Relaxed surfaces of Hg2Nb2O7 (Fd-3m)

Miller indices refer to the conventional cell with roughly a = 10.5 Å. A slab's termination, or an adsorbate's site, needn't be the most stable one. Unless it was free, the lattice is the bulk crystal's, which may come from another functional.

A (111) slab (16 Hg, 16 Nb and 56 O atoms), relaxed in r2SCAN with the first 32 atoms held:
88
Lattice="7.4128 0 0 0 12.8393 0 0 0 26.885" pbc="T T F"
Nb 0 0 11.536
Nb 3.706 0 11.536
Nb 1.853 3.21 11.536
Hg 5.56 3.21 11.536
Nb 0 6.42 11.536
Nb 3.706 6.42 11.536
Hg 1.853 9.63 11.536
Nb 5.56 9.63 11.536
O 0.445 1.883 11.929
O 3.261 1.883 11.929
O 5.56 5.864 11.929
O 4.152 8.302 11.929
O 6.968 8.302 11.929
O 1.853 12.284 11.929
O 1.853 3.724 13.443
O 0.445 6.163 13.443
O 3.261 6.163 13.443
O 5.56 10.144 13.443
O 4.152 12.582 13.443
O 6.968 12.582 13.443
O 5.56 3.21 13.806
O 1.853 9.63 13.806
Hg 0 2.14 14.563
Hg 3.706 2.14 14.563
Nb 1.853 5.35 14.563
Hg 5.56 5.35 14.563
Hg 0 8.56 14.563
Hg 3.706 8.56 14.563
Hg 1.853 11.769 14.563
Nb 5.56 11.769 14.563
O 1.853 1.07 15.319
O 5.56 7.49 15.319
O 1.786 0.995 6.988
O 5.456 8.282 7.135
O 5.952 5.488 7.779
O 2.198 5.413 7.894
O 5.555 11.648 8.025
Hg 3.87 4.28 8.483
Hg 0.203 4.412 8.46
Nb 5.65 7.253 8.543
Hg 2.022 7.427 8.492
Hg 3.826 10.518 8.543
Hg 5.489 0.884 8.582
Hg 7.312 10.521 8.586
Nb 1.79 1.088 8.715
O 1.888 9.577 9.027
O 5.364 2.908 9.24
O 1.637 2.861 9.405
O 0.35 0.154 9.489
O 3.272 0.232 9.507
O 4.105 6.789 9.586
O 7.27 6.935 9.604
O 5.62 9.068 9.667
O 5.558 0.526 11.123
O 0.432 4.53 11.114
O 3.242 4.514 11.084
O 4.118 10.968 11.097
O 7.004 10.965 11.139
O 1.883 6.975 11.221
O 5.529 0.802 15.67
O 0.682 4.419 15.683
O 3.521 4.496 15.657
O 4.001 11.244 15.714
O 1.908 6.884 15.755
O 6.786 11.108 15.772
O 2.608 9.229 16.34
O 5.915 5.044 17.447
Nb 5.421 1.054 17.529
Nb 3.93 4.561 17.48
O 0.088 8.717 17.503
Nb 3.298 10.574 17.507
O 7.397 2.262 17.557
Nb 1.906 7.691 17.61
Hg 1.772 1.126 17.743
Hg 5.689 7.549 17.705
O 4.701 2.789 17.84
O 3.727 6.534 17.836
O 1.555 11.395 17.768
O 3.743 0.167 17.865
O 5.088 10.306 18.038
Nb 0.219 4.297 18.085
O 2.31 4.035 18.159
Nb 7.099 10.718 18.195
O 0.945 6.254 18.26
O 6.503 12.643 18.351
O 2.697 9.033 18.704
O 7.227 4.06 19.717
O 7.309 10.332 19.83

A (110) slab (12 Hg, 12 Nb and 42 O atoms), relaxed in r2SCAN with the first 26 atoms held:
66
Lattice="7.4128 0 0 0 10.4833 0 0 0 25.8992" pbc="T T F"
Nb 1.853 2.621 11.096
Hg 5.56 2.621 11.096
Hg 1.853 7.862 11.096
Nb 5.56 7.862 11.096
O 0.445 3.931 11.542
O 3.261 3.931 11.542
O 4.152 6.552 11.542
O 6.968 6.552 11.542
Hg 0 0 12.95
Hg 3.706 0 12.95
O 5.56 1.31 12.95
O 1.853 1.94 12.95
O 5.56 4.561 12.95
Nb 0 5.242 12.95
Nb 3.706 5.242 12.95
O 1.853 5.922 12.95
O 5.56 8.543 12.95
O 1.853 9.173 12.95
O 0.445 3.931 14.358
O 3.261 3.931 14.358
O 4.152 6.552 14.358
O 6.968 6.552 14.358
Nb 1.853 2.621 14.803
Hg 5.56 2.621 14.803
Hg 1.853 7.862 14.803
Nb 5.56 7.862 14.803
Nb 1.853 2.535 7.5
Hg 1.853 8.52 7.459
O 0.469 1.456 7.602
O 3.238 1.456 7.602
O 3.782 9.103 7.783
O 7.337 9.103 7.783
O 5.56 0.628 8.98
O 1.853 3.445 9.057
Nb 3.787 10.387 9.186
Nb 7.332 10.387 9.186
O 1.853 10.166 9.326
Hg 3.79 5.437 9.383
Hg 7.329 5.437 9.383
O 1.853 6.498 9.36
O 5.56 7.263 9.366
O 5.56 4.231 9.462
O 0.416 1.495 10.447
O 3.291 1.495 10.447
O 4.131 9.31 10.693
O 6.988 9.31 10.693
O 4.131 9.31 15.206
O 6.988 9.31 15.206
O 0.416 1.495 15.453
O 3.291 1.495 15.453
O 5.56 4.231 16.437
Hg 3.79 5.437 16.517
Hg 7.329 5.437 16.517
O 1.853 6.498 16.539
O 5.56 7.263 16.533
O 1.853 10.166 16.573
Nb 3.787 10.387 16.713
Nb 7.332 10.387 16.713
O 1.853 3.445 16.843
O 5.56 0.628 16.919
O 3.782 9.103 18.116
O 7.337 9.103 18.116
O 0.469 1.456 18.298
O 3.238 1.456 18.298
Nb 1.853 2.535 18.399
Hg 1.853 8.52 18.44

A (111) slab (8 Hg, 8 Nb and 28 O atoms), relaxed in r2SCAN with the first 18 atoms held:
44
Lattice="7.4128 0 0 -3.7064 6.4197 0 0 0 25.3719" pbc="T T F"
O 1.853 0.556 11.143
O -0.445 4.537 11.143
O 4.152 4.537 11.143
Nb 0 0 11.536
Nb 3.706 0 11.536
Nb -1.853 3.21 11.536
Hg 1.853 3.21 11.536
O -0.445 1.883 11.929
O 4.152 1.883 11.929
O 1.853 5.864 11.929
O -1.853 3.724 13.443
O -3.261 6.163 13.443
O -0.445 6.163 13.443
O 1.853 3.21 13.806
Hg 0 2.14 14.563
Hg 3.706 2.14 14.563
Nb -1.853 5.35 14.563
Hg 1.853 5.35 14.563
O -0.321 1.954 7.647
O 4.028 1.954 7.647
O 1.853 5.721 7.647
O -1.853 5.35 8.083
Nb 5.56 1.07 8.354
Hg 1.853 1.086 8.459
Hg 0.014 4.272 8.459
Hg 3.693 4.272 8.459
O 1.853 3.21 9.26
O 4.199 0.284 9.76
O 6.921 0.284 9.76
O 5.56 2.641 9.76
O 5.56 1.07 15.178
O 1.853 0.581 15.932
O -0.424 4.524 15.932
O 4.13 4.524 15.932
Hg 5.56 1.07 17.531
Nb 1.853 0.997 17.723
Nb -0.063 4.316 17.723
Nb 3.77 4.316 17.723
O 0.523 2.442 17.928
O 3.183 2.442 17.928
O 1.853 4.746 17.928
O -1.853 3.798 18.33
O -3.197 6.125 18.33
O -0.51 6.125 18.33

A (331) slab (20 Hg, 20 Nb and 70 O atoms), relaxed in r2SCAN with the first 43 atoms held:
110
Lattice="7.4128 0 0 3.7064 16.1558 0 0 0 26.6373" pbc="T T F"
Nb 1.853 3.826 11.13
Hg 5.56 3.826 11.13
Nb 3.706 11.904 11.13
Nb 7.413 11.904 11.13
O 9.266 11.242 11.286
O 3.261 2.653 11.864
O 7.858 2.653 11.864
O 5.56 8.691 11.888
O 1.853 8.078 12.032
O 3.261 13.503 12.2
O 7.858 13.503 12.2
Hg 3.706 6.802 12.333
Hg 7.413 6.802 12.333
Hg 5.56 14.88 12.333
Nb 9.266 14.88 12.333
O 4.152 0.102 12.466
O 6.968 0.102 12.466
O 5.56 5.527 12.633
O 1.853 4.914 12.778
O 4.152 10.952 12.801
O 6.968 10.952 12.801
O 5.56 2.363 13.379
Nb 3.706 1.701 13.535
Nb 7.413 1.701 13.535
Nb 5.56 9.779 13.535
Hg 9.266 9.779 13.535
O 1.853 1.038 13.691
O 4.152 8.605 14.269
O 6.968 8.605 14.269
O 9.266 14.643 14.293
O 5.56 14.03 14.437
O 3.261 3.299 14.605
O 7.858 3.299 14.605
Nb 1.853 4.677 14.738
Hg 5.56 4.677 14.738
Hg 3.706 12.755 14.738
Hg 7.413 12.755 14.738
O 3.261 6.054 14.871
O 7.858 6.054 14.871
O 9.266 11.479 15.038
O 4.152 0.748 15.206
O 6.968 0.748 15.206
O 5.56 10.866 15.183
O 3.454 2.376 7.029
O 7.665 2.376 7.029
Hg 5.56 2.488 7.197
O 5.56 11.851 7.195
O 3.12 4.933 7.389
O 7.999 4.933 7.389
Nb 1.853 3.319 7.456
Hg 3.724 11.024 7.554
Hg 7.395 11.024 7.554
O 3.443 14.668 7.833
O 7.676 14.668 7.833
O 9.266 10.163 7.886
Hg 5.56 14.408 7.95
O 5.56 5.396 8.789
Nb 3.668 5.99 8.818
Nb 7.452 5.99 8.818
Nb 9.266 14.08 8.765
O 1.853 6.79 8.934
O 4.285 7.777 9.051
O 6.834 7.777 9.051
O 1.853 3.011 9.284
O 3.121 12.713 9.465
O 7.998 12.713 9.465
O 5.56 2.006 9.775
Hg 9.266 9.049 9.883
Hg 3.714 0.858 10.018
Hg 7.406 0.858 10.018
Nb 5.56 8.958 10.046
O 4.178 10.226 9.99
O 6.941 10.226 9.99
O 9.266 15.184 10.26
O 5.56 16 10.312
O 3.323 5.06 10.431
O 7.797 5.06 10.431
O 5.56 12.483 10.909
O 9.266 8.535 15.853
Hg 5.56 15.763 15.893
O 5.56 7.011 16.128
Nb 3.734 7.684 16.082
Nb 7.385 7.684 16.082
Nb 9.266 15.883 16.119
O 5.56 3.569 16.703
O 1.853 4.342 16.726
O 7.787 14.609 16.858
O 10.745 14.609 16.858
Hg 3.713 2.466 17.082
Hg 7.407 2.466 17.082
O 4.2 9.235 17.062
O 6.919 9.235 17.062
Hg 9.266 10.381 17.111
O 1.853 1.375 17.153
O 4.12 12.075 17.178
O 6.999 12.075 17.178
Nb 5.56 10.611 17.416
O 5.56 0.761 17.563
O 3.092 6.723 17.566
O 8.027 6.723 17.566
Nb 1.853 5.358 18.276
O 9.266 12.131 18.26
Nb 3.554 13.455 18.286
Nb 7.565 13.455 18.286
O 5.56 13.796 18.757
Hg 5.56 4.809 18.975
O 3.477 4.677 19.096
O 7.642 4.677 19.096
O 5.56 10.736 19.147
O 9.266 14.176 19.141

A (211) slab (20 Hg, 20 Nb and 70 O atoms), relaxed in r2SCAN with the first 44 atoms held:
110
Lattice="7.4128 0 0 0 18.1576 0 0 0 26.2923" pbc="T T F"
O 1.853 0.393 11.371
O 1.853 14.011 11.371
O 4.152 1.906 11.67
O 6.968 1.906 11.67
O 4.152 6.446 11.67
O 6.968 6.446 11.67
Nb 0 0 11.927
Nb 3.706 0 11.927
Hg 0 9.079 11.927
Hg 3.706 9.079 11.927
O 0.445 11.712 12.184
O 3.261 11.712 12.184
O 0.445 16.251 12.184
O 3.261 16.251 12.184
O 5.56 4.146 12.483
O 5.56 17.765 12.483
O 1.853 3.783 12.997
Hg 1.853 6.053 12.997
Nb 5.56 6.053 12.997
O 1.853 8.322 12.997
Nb 1.853 15.131 12.997
Hg 5.56 15.131 12.997
O 5.56 7.959 13.511
O 5.56 12.498 13.511
O 0.445 0.393 13.81
O 3.261 0.393 13.81
O 0.445 14.011 13.81
O 3.261 14.011 13.81
Hg 0 3.026 14.067
Hg 3.706 3.026 14.067
Nb 0 12.105 14.067
Nb 3.706 12.105 14.067
O 4.152 5.659 14.324
O 6.968 5.659 14.324
O 4.152 10.199 14.324
O 6.968 10.199 14.324
O 1.853 11.712 14.623
O 1.853 16.251 14.623
Nb 1.853 0 15.137
Hg 5.56 0 15.137
O 5.56 2.27 15.137
Hg 1.853 9.079 15.137
Nb 5.56 9.079 15.137
O 5.56 15.888 15.137
O 4.107 0.818 7.468
O 7.012 0.818 7.468
Hg 3.744 2.866 7.667
Hg 7.375 2.866 7.667
O 0.076 4.932 7.951
O 3.63 4.932 7.951
O 0.226 9.392 8.232
O 3.481 9.392 8.232
O 5.56 16.391 8.241
Hg 5.56 9.437 8.392
Nb 5.56 0.062 8.472
Hg 1.853 0.027 8.799
Nb 1.853 10.2 8.839
O 1.853 2.152 8.976
O 1.853 16.046 8.976
O 5.56 2.122 9.263
O 5.56 6.615 9.265
O 0.636 11.787 9.455
O 3.07 11.787 9.455
Nb 3.769 5.817 9.578
Nb 7.35 5.817 9.578
Hg 3.784 15.373 9.675
Hg 7.336 15.373 9.675
O 1.853 6.317 9.768
O 4.223 17.911 10.107
O 6.896 17.911 10.107
O 4.021 4.196 10.36
O 7.098 4.196 10.36
O 1.853 9.7 10.582
O 5.56 14.354 10.714
Hg 5.56 12.099 10.81
Hg 1.853 2.902 10.938
Nb 5.56 2.931 10.908
Nb 1.853 12.199 10.901
O 5.56 9.928 11.036
O 1.853 2.097 15.631
O 1.853 6.509 15.896
O 4.187 7.897 16.004
O 6.932 7.897 16.004
O 4.145 12.594 15.984
O 6.974 12.594 15.984
Nb 3.775 6.068 16.105
Nb 7.345 6.068 16.105
Hg 0.019 15.045 16.247
Hg 3.687 15.045 16.247
O 0.416 18.011 16.501
O 3.29 18.011 16.501
O 5.56 5.671 16.832
O 5.56 10.065 16.842
O 0.573 4.465 16.992
O 3.134 4.465 16.992
O 1.853 10.022 17.017
O 1.853 14.185 17.004
Nb 5.56 11.912 17.073
Hg 1.853 12.046 17.139
Nb 1.853 2.988 17.275
Hg 5.56 2.704 17.566
O 0.304 2.142 18.096
O 3.402 2.142 18.096
O 3.937 16.285 18.428
O 7.182 16.285 18.428
Nb 0.057 17.999 18.374
Nb 3.65 17.999 18.374
O 5.56 0.401 18.673
O 5.56 12.524 18.683
O 1.853 0.005 19.122
